Relaxed structures from a DFT study of the reaction SiH2Cl2(g) → SiHCl2* + H* (dissociative adsorption) at two neighbouring top atoms (bare C and bare C) on otherwise H-covered 4H-SiC(000-1)

They can include metastable forms and reference structures, such as a clean host or a free molecule. Learned potentials proposed many of the starting structures, and made any amorphous part.

A slab (C48Cl2H24Si49, net moment 2 μB), relaxed in r2SCAN+rVV10 with the first 36 atoms held:
123
Lattice="10.6518 0 0 -5.3259 9.2247 0 0 0 27.5" pbc="T T F"
H 3.551 0 6
H 8.877 0 6
H 0.888 1.538 6
H 6.213 1.538 6
H -1.775 3.075 6
H 3.551 3.075 6
H 0.888 4.612 6
H 6.213 4.612 6
H -1.775 6.15 6
H 3.551 6.15 6
H -4.438 7.687 6
H 0.888 7.687 6
Si 3.551 0 7.49
Si 8.877 0 7.49
Si 0.888 1.538 7.49
Si 6.213 1.538 7.49
Si -1.775 3.075 7.49
Si 3.551 3.075 7.49
Si 0.888 4.612 7.49
Si 6.213 4.612 7.49
Si -1.775 6.15 7.49
Si 3.551 6.15 7.49
Si -4.438 7.687 7.49
Si 0.888 7.687 7.49
C 0 0 8.117
C 5.326 0 8.117
C 2.663 1.538 8.117
C 7.989 1.538 8.117
C 0 3.075 8.117
C 5.326 3.075 8.117
C -2.663 4.612 8.117
C 2.663 4.612 8.117
C 0 6.15 8.117
C 5.326 6.15 8.117
C -2.663 7.687 8.117
C 2.663 7.687 8.117
Si 0 -0.001 10.007
Si 5.325 0 10.008
Si 2.664 1.537 10.009
Si 7.99 1.537 10.007
Si 0 3.076 10.007
Si 5.325 3.075 10.008
Si -2.663 4.612 10.007
Si 2.663 4.612 10.008
Si 5.326 6.149 10.007
Si 0 6.15 10.007
Si -2.663 7.687 10.008
Si 2.663 7.688 10.007
C 3.55 -0.001 10.645
C 8.877 0 10.642
C 0.887 1.538 10.64
C 6.215 1.537 10.639
C -1.775 3.075 10.641
C 3.55 3.076 10.644
C 0.887 4.613 10.642
C 6.214 4.612 10.641
C -1.776 6.149 10.64
C 3.55 6.15 10.641
C 0.888 7.687 10.641
C 6.213 7.687 10.641
Si 8.876 -0.001 12.526
Si 0.882 1.537 12.523
Si 6.221 1.538 12.522
Si -1.776 3.075 12.525
Si 3.55 3.079 12.531
Si 0.885 4.615 12.525
Si 6.217 4.614 12.525
Si -1.776 6.147 12.523
Si 3.55 6.153 12.525
Si 0.891 7.686 12.525
Si 6.21 7.685 12.525
Si -1.776 9.221 12.533
C 1.767 0 13.149
C 4.447 1.538 13.137
C 1.768 3.074 13.149
C 4.442 4.62 13.149
C -0.883 7.678 13.148
C 9.761 1.537 13.156
C 7.102 3.076 13.156
C -0.889 4.611 13.155
C 1.777 6.149 13.157
C -3.549 6.152 13.155
C 4.437 7.688 13.158
C 1.776 9.224 13.156
Si 9.758 1.537 15.046
Si 7.102 3.077 15.048
Si -0.891 4.611 15.046
Si 1.777 6.149 15.049
Si -3.548 6.152 15.046
Si 1.776 9.223 15.048
Si 1.762 -0.001 15.053
Si 4.455 1.534 15.054
Si 1.76 3.075 15.054
Si 4.448 4.627 15.055
Si -0.88 7.672 15.053
Si 4.437 7.688 15.05
C 3.551 3.076 15.494
C -1.775 9.22 15.49
C 8.876 0 15.644
C 6.222 1.537 15.649
C -1.776 3.075 15.643
C 0.883 4.616 15.644
C 6.22 4.616 15.643
C -1.776 6.145 15.647
C 0.892 7.685 15.647
C 6.211 7.685 15.647
C 0.88 1.537 15.651
C 3.55 6.153 15.651
H 8.875 0.002 16.745
H 6.227 1.54 16.749
H 8.875 3.075 16.744
H 0.87 4.624 16.744
H 6.222 4.617 16.742
H -1.778 6.142 16.747
H 0.894 7.686 16.748
H 6.211 7.681 16.748
H 0.857 1.531 16.751
H 3.551 6.155 16.751
H 3.34 1.233 17.892
H 2.314 3.474 18.156
Si 3.202 2.445 18.718
Cl 5.054 3.272 19.012
Cl 2.425 1.888 20.531
